Relaxed structures from a DFT study of an adatom of H on free-standing monolayer WSe2 (2H) under 2% biaxial tension

They can include metastable forms and reference structures, such as a clean host or a free molecule. Learned potentials proposed many of the starting structures, and made any amorphous part.

A slab (HSe72W36, net moment 1 μB), relaxed in HSE06:
109
Lattice="20.1177 0 0 -10.0589 17.4225 0 0 0 19" pbc="T T F"
Se -0.001 1.927 7.322
Se 3.352 1.933 7.305
Se 6.705 1.933 7.299
Se 10.06 1.933 7.298
Se 13.413 1.933 7.304
Se 16.767 1.927 7.321
Se -1.676 4.835 7.301
Se 1.675 4.839 7.296
Se 5.028 4.835 7.293
Se 8.382 4.834 7.29
Se 11.737 4.835 7.292
Se 15.09 4.839 7.295
Se -3.351 7.743 7.292
Se -0.001 7.743 7.293
Se 3.349 7.74 7.287
Se 6.703 7.737 7.281
Se 10.062 7.737 7.281
Se 13.416 7.74 7.287
Se -5.026 10.649 7.29
Se -1.676 10.649 7.294
Se 1.673 10.649 7.29
Se 5.018 10.638 7.277
Se 8.383 10.639 7.273
Se 11.747 10.638 7.277
Se 6.674 13.532 7.25
Se 10.092 13.532 7.251
Se -6.705 13.558 7.299
Se -3.353 13.554 7.298
Se 0 13.554 7.298
Se 3.352 13.558 7.298
Se -8.395 16.469 7.323
Se -5.033 16.457 7.306
Se -1.676 16.455 7.302
Se 1.681 16.457 7.305
Se 5.043 16.469 7.322
Se 8.383 16.461 7.354
W 6.706 0.001 8.941
W 10.059 0.001 8.94
W 13.412 0.002 8.95
W 1.683 2.913 8.943
W 5.031 2.904 8.938
W 8.383 2.904 8.935
W 11.734 2.904 8.937
W 15.082 2.913 8.942
W -3.353 5.81 8.935
W 0 5.81 8.935
W 3.354 5.809 8.931
W 6.706 5.807 8.926
W 10.059 5.807 8.926
W 13.411 5.809 8.929
W -5.029 8.712 8.928
W -1.676 8.713 8.931
W 1.676 8.712 8.928
W 5.029 8.708 8.921
W 8.383 8.706 8.914
W 11.737 8.708 8.921
W -3.353 11.616 8.933
W 0 11.616 8.933
W 3.354 11.612 8.926
W 6.697 11.607 8.907
W 10.068 11.607 8.907
W 13.411 11.612 8.926
W 8.382 14.444 8.85
W -5.028 14.519 8.94
W -1.676 14.518 8.939
W 1.675 14.519 8.939
W 5.034 14.522 8.937
W 11.731 14.523 8.938
W 0.003 0.014 8.99
W 3.353 0.002 8.951
W 16.762 0.014 8.989
W -1.676 2.912 8.952
Se 8.383 10.646 10.543
Se 6.723 13.543 10.546
Se 10.042 13.543 10.546
Se 3.359 1.943 10.584
Se 6.708 1.939 10.577
Se 10.057 1.939 10.576
Se 13.406 1.943 10.583
Se 0.015 1.969 10.593
Se 16.749 1.97 10.593
Se 5.032 4.845 10.57
Se 8.383 4.844 10.567
Se 11.733 4.845 10.569
Se -1.676 4.854 10.581
Se 1.681 4.853 10.575
Se 15.084 4.852 10.574
Se -3.354 7.748 10.57
Se 0.002 7.748 10.57
Se 3.356 7.747 10.565
Se 6.708 7.746 10.559
Se 10.057 7.746 10.559
Se 13.409 7.747 10.565
Se -5.032 10.646 10.568
Se -1.676 10.647 10.571
Se 1.68 10.647 10.568
Se 5.034 10.644 10.559
Se 11.731 10.644 10.559
Se -6.71 13.544 10.57
Se -3.353 13.548 10.577
Se 0 13.548 10.576
Se 3.357 13.544 10.57
Se -8.367 16.443 10.597
Se 5.014 16.443 10.596
Se -5.024 16.452 10.582
Se -1.676 16.454 10.578
Se 1.672 16.452 10.581
Se 8.383 16.579 10.741
H 18.442 0.322 11.75

A slab (HSe72W36, net moment 1 μB), relaxed in HSE06:
109
Lattice="20.1177 0 0 -10.0589 17.4225 0 0 0 19" pbc="T T F"
Se -3.353 7.746 7.75
Se -5.027 10.644 7.75
Se -1.675 10.647 7.746
Se 1.677 10.647 7.747
Se 0.001 13.549 7.746
Se -1.673 16.454 7.75
Se 1.674 16.453 7.75
Se 3.356 1.936 7.784
Se 6.707 1.936 7.762
Se 10.059 1.938 7.751
Se 13.412 1.936 7.761
Se 16.763 1.937 7.783
Se -1.678 4.844 7.772
Se 1.68 4.844 7.772
Se 5.031 4.839 7.763
Se 8.384 4.84 7.75
Se 11.735 4.84 7.75
Se 15.088 4.839 7.761
Se 0.001 7.745 7.755
Se 3.355 7.746 7.75
Se 6.709 7.742 7.751
Se 10.059 7.742 7.751
Se 13.411 7.742 7.751
Se 5.028 10.644 7.75
Se 8.384 10.646 7.763
Se 11.736 10.646 7.762
Se -6.702 13.546 7.773
Se -3.35 13.549 7.755
Se 3.352 13.549 7.755
Se 6.704 13.546 7.772
Se 10.06 13.548 7.784
Se -5.023 16.454 7.773
Se 5.024 16.454 7.772
Se 0.001 1.923 7.867
Se -8.392 16.46 7.868
Se 8.393 16.46 7.867
W 3.406 0.015 9.437
W 10.06 0 9.388
W 16.713 0.015 9.436
W 1.717 2.94 9.437
W 5.036 2.907 9.408
W 8.388 2.907 9.391
W 11.731 2.907 9.391
W 15.083 2.907 9.407
W 18.402 2.941 9.436
W -3.357 5.823 9.398
W 0.001 5.822 9.404
W 3.359 5.823 9.399
W 6.712 5.809 9.392
W 10.06 5.807 9.389
W 13.407 5.809 9.391
W -5.029 8.711 9.388
W -1.678 8.717 9.388
W 1.679 8.717 9.389
W 5.03 8.711 9.388
W 8.384 8.705 9.392
W 11.735 8.705 9.391
W -6.694 11.602 9.398
W -3.348 11.61 9.388
W 0.001 11.615 9.385
W 3.349 11.61 9.389
W 6.696 11.603 9.399
W 10.06 11.608 9.408
W -5.015 14.511 9.405
W -1.669 14.517 9.388
W 1.671 14.517 9.388
W 5.017 14.511 9.404
W 8.371 14.466 9.437
W 11.749 14.466 9.437
W -3.336 17.418 9.398
W 3.337 17.419 9.398
W 0 0 9.563
Se 6.723 1.937 11.035
Se 10.06 1.936 11.028
Se 13.396 1.938 11.034
Se 8.387 4.841 11.029
Se 11.732 4.841 11.029
Se 5.04 4.852 11.035
Se 15.079 4.852 11.034
Se 6.707 7.743 11.028
Se 10.06 7.739 11.029
Se 13.412 7.743 11.028
Se -3.355 7.757 11.031
Se 0.001 7.763 11.031
Se 3.356 7.757 11.031
Se -5.018 10.637 11.031
Se -1.672 10.649 11.027
Se 1.674 10.649 11.027
Se 5.02 10.638 11.031
Se 8.377 10.632 11.035
Se 11.743 10.631 11.035
Se -3.335 13.54 11.031
Se 0.001 13.546 11.027
Se 3.337 13.541 11.031
Se -1.662 16.449 11.031
Se 1.664 16.45 11.031
Se 3.385 1.954 11.072
Se 16.734 1.954 11.071
Se 0 2.091 11.083
Se -1.69 4.887 11.053
Se 1.691 4.887 11.053
Se -6.67 13.514 11.053
Se 6.672 13.514 11.053
Se 10.06 13.514 11.072
Se -8.247 16.377 11.083
Se -4.98 16.442 11.053
Se 4.981 16.443 11.053
Se 8.247 16.377 11.083
H 20.116 0 11.254

A slab (HSe72W36, charge -1), relaxed in r2SCAN+rVV10:
109
Lattice="20.191 0 0 -10.0955 17.4859 0 0 0 19" pbc="T T F"
Se 6.707 13.585 7.227
Se 10.12 13.585 7.228
Se -0.01 1.926 7.315
Se 3.359 1.937 7.288
Se 6.728 1.938 7.285
Se 10.1 1.938 7.285
Se 13.469 1.937 7.288
Se 16.837 1.926 7.316
Se -1.682 4.85 7.29
Se 1.679 4.856 7.282
Se 5.044 4.852 7.279
Se 8.414 4.852 7.276
Se 11.784 4.852 7.28
Se 15.149 4.856 7.282
Se -3.362 7.77 7.281
Se -0.001 7.77 7.281
Se 3.362 7.77 7.274
Se 6.728 7.766 7.267
Se 10.1 7.766 7.268
Se 13.466 7.769 7.274
Se -5.043 10.687 7.275
Se -1.682 10.687 7.28
Se 1.679 10.687 7.275
Se 5.04 10.68 7.261
Se 8.414 10.679 7.254
Se 11.788 10.68 7.261
Se -6.73 13.606 7.277
Se -3.364 13.602 7.284
Se 0.001 13.602 7.284
Se 3.366 13.606 7.277
Se -8.437 16.527 7.311
Se -5.059 16.515 7.292
Se -1.682 16.513 7.287
Se 1.696 16.515 7.292
Se 5.074 16.526 7.311
Se 8.414 16.54 7.294
W 8.412 14.546 8.809
W 3.359 0.005 8.938
W 13.469 0.005 8.938
W 1.686 2.923 8.928
W 5.045 2.912 8.925
W 8.414 2.912 8.922
W 11.783 2.912 8.925
W 15.141 2.922 8.928
W -3.363 5.831 8.928
W 0 5.831 8.927
W 3.363 5.831 8.92
W 6.73 5.828 8.915
W 10.097 5.828 8.915
W 13.464 5.831 8.92
W -5.047 8.745 8.918
W -1.682 8.745 8.922
W 1.683 8.745 8.918
W 5.048 8.744 8.91
W 8.414 8.74 8.902
W 11.78 8.744 8.91
W -6.729 11.656 8.912
W -3.364 11.657 8.922
W 0.001 11.657 8.922
W 3.365 11.656 8.912
W 6.727 11.657 8.889
W 10.1 11.657 8.889
W -5.049 14.567 8.926
W -1.682 14.57 8.927
W 1.685 14.567 8.926
W 5.063 14.556 8.913
W 11.764 14.558 8.914
W -3.366 17.483 8.928
W 0.003 17.483 8.928
W 16.868 -0.001 8.991
W 20.151 -0.001 8.99
W -1.682 2.925 8.951
Se 6.734 7.776 10.55
Se 10.094 7.776 10.55
Se 5.058 10.692 10.547
Se 8.414 10.691 10.53
Se 11.77 10.693 10.547
Se 6.775 13.617 10.527
Se 10.052 13.617 10.525
Se 3.364 1.949 10.575
Se 6.73 1.943 10.566
Se 10.097 1.943 10.565
Se 13.464 1.948 10.575
Se 0.005 1.966 10.595
Se 16.823 1.966 10.595
Se -1.681 4.874 10.58
Se 1.686 4.867 10.57
Se 5.049 4.861 10.559
Se 8.414 4.86 10.558
Se 11.779 4.861 10.56
Se 15.142 4.866 10.57
Se -3.366 7.777 10.563
Se 0.003 7.777 10.563
Se 3.37 7.777 10.557
Se 13.458 7.777 10.558
Se -5.052 10.687 10.559
Se -1.682 10.687 10.564
Se 1.688 10.687 10.559
Se -6.743 13.595 10.557
Se -3.366 13.597 10.567
Se 0.002 13.597 10.567
Se 3.379 13.594 10.557
Se -8.41 16.495 10.58
Se -5.05 16.51 10.57
Se -1.682 16.513 10.569
Se 1.687 16.51 10.57
Se 5.048 16.494 10.579
Se 8.414 16.676 10.79
H 18.511 0.488 11.773

A slab (HSe72W36, charge -1), relaxed in r2SCAN+rVV10:
109
Lattice="20.191 0 0 -10.0955 17.4859 0 0 0 19" pbc="T T F"
Se 3.388 1.928 7.228
Se 1.682 4.885 7.228
Se -0.024 1.929 7.293
Se 6.738 1.936 7.262
Se 10.097 1.939 7.275
Se 13.462 1.938 7.282
Se 16.843 1.941 7.314
Se -1.683 4.829 7.31
Se 5.051 4.859 7.255
Se 8.417 4.855 7.268
Se 11.782 4.854 7.28
Se 15.15 4.852 7.288
Se -3.362 7.759 7.293
Se -0.007 7.768 7.278
Se 3.363 7.781 7.262
Se 6.731 7.776 7.269
Se 10.098 7.773 7.277
Se 13.464 7.77 7.286
Se -5.049 10.685 7.288
Se -1.687 10.683 7.285
Se 1.678 10.688 7.276
Se 5.045 10.689 7.275
Se 8.413 10.691 7.28
Se 11.778 10.69 7.286
Se -6.739 13.609 7.293
Se -3.369 13.597 7.285
Se -0.003 13.598 7.281
Se 3.363 13.601 7.282
Se 6.727 13.604 7.282
Se 10.095 13.608 7.288
Se -8.438 16.528 7.31
Se -5.054 16.51 7.277
Se -1.683 16.509 7.276
Se 1.683 16.512 7.282
Se 5.051 16.516 7.29
Se 8.42 16.53 7.314
W 1.703 2.926 8.809
W 3.369 0.019 8.913
W 6.73 -0.001 8.912
W 5.048 2.909 8.89
W 8.411 2.912 8.911
W 11.775 2.909 8.921
W 15.133 2.911 8.928
W 0.018 5.822 8.913
W 3.361 5.831 8.89
W 6.731 5.829 8.903
W 10.095 5.827 8.916
W 13.462 5.825 8.926
W 16.823 5.818 8.938
W -5.046 8.741 8.929
W -1.68 8.742 8.927
W 1.681 8.743 8.912
W 5.044 8.742 8.911
W 8.411 8.743 8.916
W 11.778 8.743 8.923
W -6.731 11.659 8.929
W -3.366 11.657 8.928
W -0.002 11.656 8.923
W 3.361 11.655 8.919
W 6.725 11.657 8.921
W 10.093 11.66 8.925
W -5.047 14.574 8.926
W -1.684 14.57 8.923
W 1.678 14.569 8.923
W 5.043 14.57 8.928
W 8.405 14.564 8.928
W 11.768 14.574 8.938
W -0.004 17.483 8.919
W 3.361 17.482 8.928
W 6.719 17.479 8.95
W 20.168 0.034 8.989
W 18.527 2.878 8.989
Se 6.718 1.946 10.548
Se 3.326 1.971 10.526
Se 1.687 4.809 10.526
Se 5.04 4.853 10.53
Se 3.362 7.759 10.548
Se 10.087 1.942 10.558
Se 13.45 1.939 10.57
Se 16.802 1.933 10.594
Se -1.668 4.866 10.579
Se 8.406 4.856 10.551
Se 11.773 4.854 10.56
Se 15.138 4.851 10.575
Se -3.362 7.769 10.57
Se 0.01 7.761 10.557
Se 6.726 7.766 10.551
Se 10.091 7.769 10.559
Se 13.459 7.769 10.566
Se -5.049 10.685 10.569
Se -1.681 10.684 10.568
Se 1.682 10.68 10.56
Se 5.043 10.679 10.558
Se 8.408 10.683 10.56
Se 11.775 10.685 10.566
Se -6.731 13.604 10.57
Se -3.365 13.602 10.568
Se -0.003 13.598 10.565
Se 3.359 13.594 10.564
Se 6.722 13.592 10.57
Se 10.087 13.598 10.575
Se -8.398 16.522 10.579
Se -5.052 16.528 10.557
Se -1.688 16.517 10.56
Se 1.675 16.512 10.564
Se 5.032 16.505 10.579
Se 8.393 16.498 10.594
Se -0.142 1.86 10.787
H 18.924 1.211 11.772

A slab (HSe72W36, charge -1), relaxed in r2SCAN+rVV10:
109
Lattice="20.191 0 0 -10.0955 17.4859 0 0 0 19" pbc="T T F"
Se 6.731 1.942 7.741
Se 10.096 1.945 7.726
Se 13.461 1.942 7.741
Se 5.048 4.858 7.741
Se 8.414 4.858 7.725
Se 11.779 4.858 7.725
Se 15.145 4.858 7.741
Se -3.364 7.775 7.724
Se 0.001 7.775 7.732
Se 3.366 7.775 7.724
Se 6.733 7.771 7.725
Se 10.096 7.771 7.725
Se 13.459 7.77 7.725
Se -5.044 10.684 7.724
Se -1.68 10.687 7.719
Se 1.682 10.687 7.719
Se 5.045 10.684 7.723
Se 8.413 10.687 7.74
Se 11.78 10.687 7.74
Se -3.36 13.598 7.731
Se 0.001 13.598 7.719
Se 3.362 13.598 7.731
Se -1.678 16.513 7.724
Se 1.68 16.513 7.724
Se 3.369 1.945 7.764
Se 16.824 1.945 7.764
Se -1.682 4.863 7.752
Se 1.683 4.863 7.752
Se -6.725 13.597 7.752
Se 6.726 13.597 7.752
Se 10.096 13.598 7.763
Se -5.041 16.512 7.752
Se 5.042 16.512 7.751
Se 0.001 1.918 7.885
Se -8.433 16.528 7.884
Se 8.433 16.528 7.884
W 3.441 0.026 9.426
W 10.096 -0.001 9.363
W 16.751 0.025 9.426
W 5.053 2.917 9.387
W 8.419 2.919 9.368
W 11.773 2.919 9.368
W 15.139 2.917 9.387
W 1.743 2.966 9.426
W 18.45 2.966 9.427
W -3.367 5.849 9.377
W 0.001 5.849 9.386
W 3.368 5.85 9.377
W 6.737 5.832 9.368
W 10.096 5.829 9.365
W 13.455 5.832 9.368
W -5.046 8.744 9.363
W 5.048 8.744 9.363
W 8.414 8.736 9.368
W 11.778 8.736 9.368
W -1.684 8.752 9.365
W 1.685 8.752 9.365
W -6.713 11.645 9.376
W 6.714 11.645 9.376
W -3.357 11.651 9.364
W 0.001 11.657 9.361
W 3.359 11.651 9.364
W 10.096 11.653 9.387
W 8.399 14.496 9.425
W 11.793 14.496 9.425
W -5.029 14.561 9.385
W -1.673 14.569 9.365
W 1.674 14.569 9.365
W 5.03 14.562 9.385
W -3.345 17.478 9.377
W 3.346 17.478 9.377
W 0 0 9.613
Se 6.75 1.944 11.013
Se 10.096 1.943 11.006
Se 13.442 1.944 11.013
Se -1.698 4.917 11.04
Se 1.7 4.917 11.04
Se 5.059 4.873 11.013
Se 8.417 4.86 11.007
Se 11.775 4.86 11.007
Se 15.133 4.873 11.013
Se -3.367 7.789 11.01
Se 0.001 7.797 11.01
Se 3.369 7.789 11.01
Se 6.731 7.772 11.005
Se 10.096 7.767 11.007
Se 13.461 7.772 11.006
Se -5.033 10.675 11.01
Se -1.677 10.689 11.005
Se 1.679 10.689 11.005
Se 5.035 10.675 11.01
Se 8.405 10.669 11.012
Se 11.787 10.669 11.012
Se -6.686 13.556 11.039
Se -3.342 13.587 11.01
Se 0.001 13.595 11.005
Se 3.343 13.587 11.01
Se 6.687 13.556 11.039
Se -4.987 16.498 11.039
Se -1.665 16.508 11.01
Se 1.667 16.508 11.01
Se 4.988 16.498 11.039
Se 3.403 1.964 11.063
Se 16.789 1.964 11.063
Se 0.001 2.125 11.071
Se 10.096 13.558 11.062
Se -8.253 16.424 11.071
Se 8.254 16.424 11.071
H 0 -0.002 11.281

A slab (HSe72W36, charge -1, net moment 2 μB), relaxed in r2SCAN+rVV10:
109
Lattice="20.191 0 0 -10.0955 17.4859 0 0 0 19" pbc="T T F"
Se 3.372 1.945 7.236
Se 6.734 1.942 7.228
Se 10.093 1.942 7.228
Se 13.454 1.945 7.236
Se 0.012 1.971 7.22
Se 16.815 1.971 7.22
Se -1.682 4.863 7.235
Se 1.688 4.865 7.23
Se 5.051 4.856 7.228
Se 8.413 4.855 7.228
Se 11.776 4.856 7.228
Se 15.139 4.865 7.23
Se -3.364 7.774 7.226
Se 0 7.774 7.226
Se 3.364 7.77 7.226
Se 6.731 7.766 7.227
Se 10.096 7.766 7.227
Se 13.462 7.77 7.226
Se -5.043 10.681 7.226
Se -1.682 10.683 7.226
Se 1.679 10.681 7.226
Se 5.042 10.673 7.23
Se 8.413 10.675 7.236
Se 11.785 10.673 7.23
Se -6.723 13.593 7.235
Se -3.361 13.595 7.226
Se -0.003 13.595 7.226
Se 3.358 13.593 7.235
Se 6.709 13.571 7.22
Se 10.117 13.571 7.22
Se -8.381 16.507 7.222
Se -5.037 16.512 7.23
Se -1.682 16.511 7.226
Se 1.672 16.512 7.23
Se 5.017 16.507 7.222
Se 8.413 16.508 7.338
W 6.739 -0.001 8.867
W 10.088 -0.001 8.867
W 0.117 0.068 8.873
W 16.709 0.068 8.873
W -1.682 2.918 8.871
W 1.688 2.928 8.872
W 5.055 2.916 8.868
W 8.413 2.912 8.867
W 11.771 2.916 8.868
W 15.139 2.928 8.872
W -3.367 5.837 8.867
W 0.002 5.837 8.867
W 3.371 5.832 8.867
W 6.731 5.826 8.867
W 10.096 5.826 8.867
W 13.456 5.832 8.867
W -5.046 8.741 8.866
W -1.682 8.743 8.866
W 1.682 8.741 8.866
W 5.046 8.732 8.867
W 8.413 8.732 8.868
W 11.781 8.732 8.867
W -6.721 11.648 8.868
W 3.357 11.648 8.868
W 6.72 11.642 8.872
W 10.107 11.642 8.872
W -3.363 11.654 8.866
W -0.002 11.654 8.866
W 8.413 14.425 8.873
W -8.407 14.565 8.872
W -5.037 14.565 8.868
W -1.682 14.568 8.866
W 1.673 14.565 8.868
W 5.043 14.565 8.872
W -6.714 17.482 8.872
W 3.35 17.482 8.872
Se 8.413 16.508 10.293
Se 3.377 1.948 10.505
Se 6.735 1.942 10.507
Se 10.092 1.942 10.507
Se 13.45 1.948 10.505
Se 0.015 1.982 10.524
Se 16.812 1.982 10.524
Se -1.682 4.868 10.502
Se 1.689 4.871 10.507
Se 5.051 4.858 10.506
Se 8.413 4.855 10.505
Se 11.776 4.858 10.506
Se 15.138 4.871 10.507
Se -3.364 7.775 10.507
Se 0 7.775 10.506
Se 3.364 7.77 10.507
Se 6.73 7.765 10.506
Se 10.097 7.765 10.506
Se 13.463 7.77 10.507
Se -5.041 10.68 10.506
Se -1.682 10.683 10.505
Se 1.677 10.68 10.506
Se 5.038 10.669 10.507
Se 8.413 10.67 10.505
Se 11.789 10.669 10.507
Se -6.718 13.591 10.503
Se -3.359 13.594 10.507
Se -0.005 13.594 10.507
Se 3.354 13.591 10.503
Se 6.701 13.563 10.524
Se 10.126 13.563 10.525
Se -8.371 16.504 10.523
Se -5.031 16.51 10.507
Se -1.682 16.51 10.507
Se 1.667 16.51 10.507
Se 5.007 16.504 10.523
H 8.413 16.509 11.78

A slab (HSe72W36, charge -1), relaxed in HSE06:
109
Lattice="20.1177 0 0 -10.0589 17.4225 0 0 0 19" pbc="T T F"
Se 6.674 13.532 7.228
Se 10.091 13.533 7.228
Se -0.01 1.919 7.324
Se 3.346 1.93 7.295
Se 6.703 1.931 7.291
Se 10.062 1.931 7.291
Se 13.419 1.93 7.295
Se 16.776 1.919 7.324
Se -1.676 4.834 7.295
Se 1.672 4.838 7.289
Se 5.025 4.834 7.286
Se 8.383 4.833 7.282
Se 11.74 4.834 7.285
Se 15.093 4.838 7.289
Se -3.35 7.742 7.286
Se -0.002 7.742 7.286
Se 3.349 7.741 7.279
Se 6.702 7.737 7.272
Se 10.063 7.737 7.272
Se 13.417 7.741 7.279
Se -5.024 10.648 7.28
Se -1.676 10.649 7.285
Se 1.672 10.647 7.28
Se 5.019 10.64 7.265
Se 8.383 10.639 7.257
Se 11.746 10.64 7.265
Se -6.704 13.556 7.281
Se -3.353 13.554 7.29
Se 0 13.553 7.29
Se 3.351 13.556 7.281
Se -8.41 16.469 7.321
Se -5.041 16.456 7.299
Se -1.676 16.454 7.293
Se 1.689 16.456 7.299
Se 5.057 16.469 7.321
Se 8.383 16.485 7.304
W 8.381 14.486 8.798
W 3.347 0.005 8.942
W 13.418 0.005 8.942
W 1.681 2.912 8.932
W 5.026 2.902 8.928
W 8.383 2.902 8.925
W 11.739 2.902 8.928
W 15.084 2.912 8.932
W -3.351 5.811 8.929
W -0.001 5.811 8.929
W 3.351 5.81 8.922
W 6.705 5.806 8.917
W 10.06 5.806 8.917
W 13.414 5.81 8.922
W -5.029 8.713 8.919
W -1.676 8.714 8.923
W 1.676 8.713 8.919
W 5.028 8.711 8.911
W 8.383 8.707 8.902
W 11.737 8.711 8.911
W -6.705 11.613 8.912
W -3.352 11.615 8.923
W 0 11.614 8.923
W 3.352 11.613 8.912
W 6.702 11.613 8.888
W 10.064 11.613 8.887
W -5.032 14.515 8.928
W -1.676 14.517 8.93
W 1.679 14.515 8.928
W 5.041 14.502 8.914
W 11.725 14.503 8.914
W -3.354 17.42 8.931
W 0.002 17.42 8.931
W 16.806 0.004 8.998
W 20.078 0.004 8.998
W -1.676 2.917 8.953
Se 6.709 7.748 10.547
Se 10.057 7.748 10.547
Se 5.04 10.654 10.544
Se 8.383 10.653 10.525
Se 11.725 10.654 10.544
Se 6.753 13.568 10.519
Se 10.011 13.568 10.518
Se 3.352 1.942 10.576
Se 6.706 1.936 10.565
Se 10.06 1.936 10.565
Se 13.413 1.941 10.575
Se 0.007 1.965 10.594
Se 16.759 1.965 10.594
Se 5.03 4.844 10.559
Se 8.383 4.843 10.557
Se 11.735 4.844 10.558
Se -1.676 4.858 10.578
Se 1.679 4.85 10.568
Se 15.086 4.85 10.568
Se 0.002 7.75 10.561
Se 3.357 7.749 10.555
Se 13.408 7.749 10.555
Se -3.355 7.75 10.561
Se -5.034 10.648 10.556
Se -1.676 10.648 10.562
Se 1.682 10.648 10.557
Se -6.719 13.543 10.555
Se -3.355 13.547 10.566
Se 0.002 13.547 10.566
Se 3.366 13.543 10.555
Se -8.38 16.431 10.579
Se -5.032 16.45 10.569
Se 1.679 16.45 10.569
Se 5.028 16.431 10.578
Se -1.676 16.453 10.568
Se 8.383 16.633 10.809
H 18.443 0.49 11.772

A slab (HSe72W36, charge -1), relaxed in HSE06:
109
Lattice="20.1177 0 0 -10.0589 17.4225 0 0 0 19" pbc="T T F"
Se 6.706 1.933 7.734
Se 10.058 1.938 7.716
Se 13.411 1.933 7.733
Se -1.677 4.846 7.744
Se 1.677 4.846 7.744
Se 5.027 4.841 7.735
Se 8.382 4.84 7.717
Se 11.734 4.839 7.716
Se 15.09 4.841 7.732
Se -3.353 7.748 7.714
Se 0 7.747 7.723
Se 3.353 7.748 7.715
Se 6.707 7.742 7.718
Se 10.058 7.743 7.717
Se 13.409 7.742 7.716
Se -5.025 10.645 7.714
Se -1.675 10.648 7.709
Se 1.675 10.648 7.71
Se 5.025 10.644 7.716
Se 8.38 10.647 7.735
Se 11.737 10.647 7.734
Se -6.702 13.546 7.745
Se -3.35 13.549 7.724
Se 0 13.548 7.709
Se 3.35 13.548 7.724
Se 6.7 13.546 7.745
Se -5.025 16.452 7.745
Se -1.673 16.451 7.714
Se 1.672 16.451 7.714
Se 5.023 16.451 7.745
Se 3.357 1.938 7.76
Se 16.76 1.938 7.758
Se 10.058 13.544 7.76
Se 0.001 1.905 7.895
Se -8.41 16.469 7.896
Se 8.409 16.469 7.896
W 0 11.615 9.348
W 3.435 0.028 9.421
W 16.681 0.028 9.419
W 5.035 2.907 9.378
W 8.388 2.907 9.356
W 11.729 2.907 9.356
W 15.082 2.907 9.376
W 1.743 2.962 9.42
W 18.375 2.961 9.419
W -3.354 5.832 9.364
W 0 5.827 9.374
W 3.354 5.832 9.366
W 6.712 5.811 9.357
W 10.059 5.807 9.353
W 13.405 5.81 9.355
W -5.028 8.712 9.351
W -1.679 8.722 9.352
W 1.679 8.722 9.353
W 5.027 8.712 9.352
W 8.382 8.703 9.358
W 11.735 8.703 9.357
W -6.685 11.601 9.366
W -3.345 11.607 9.352
W 3.345 11.607 9.353
W 6.685 11.601 9.367
W 10.059 11.607 9.378
W 8.365 14.431 9.421
W 11.752 14.432 9.421
W -5.013 14.508 9.375
W -1.666 14.515 9.352
W 1.666 14.515 9.352
W 5.012 14.508 9.375
W -3.332 17.411 9.366
W 0 17.42 9.351
W 3.331 17.411 9.365
W 0 0 9.633
Se 6.727 1.935 10.998
Se 10.059 1.934 10.99
Se 13.391 1.936 10.997
Se 8.386 4.841 10.993
Se 11.731 4.841 10.992
Se -1.694 4.905 11.027
Se 1.693 4.905 11.028
Se 5.039 4.858 10.999
Se 15.078 4.857 10.997
Se 6.705 7.743 10.992
Se 10.059 7.738 10.993
Se 13.413 7.743 10.99
Se -3.355 7.763 10.995
Se -0.001 7.771 10.994
Se 3.354 7.763 10.996
Se -5.013 10.634 10.995
Se -1.671 10.65 10.99
Se 5.012 10.635 10.997
Se 8.371 10.628 10.999
Se 11.746 10.628 10.998
Se 1.67 10.65 10.991
Se -6.658 13.503 11.028
Se -3.329 13.536 10.994
Se 0 13.544 10.99
Se 3.328 13.537 10.995
Se 6.657 13.503 11.03
Se -4.965 16.437 11.028
Se -1.658 16.446 10.995
Se 1.658 16.446 10.995
Se 4.964 16.437 11.028
Se 3.395 1.96 11.052
Se 16.722 1.96 11.051
Se 0 2.129 11.061
Se 10.059 13.501 11.053
Se -8.216 16.358 11.062
Se 8.215 16.357 11.062
H 0 0 11.291
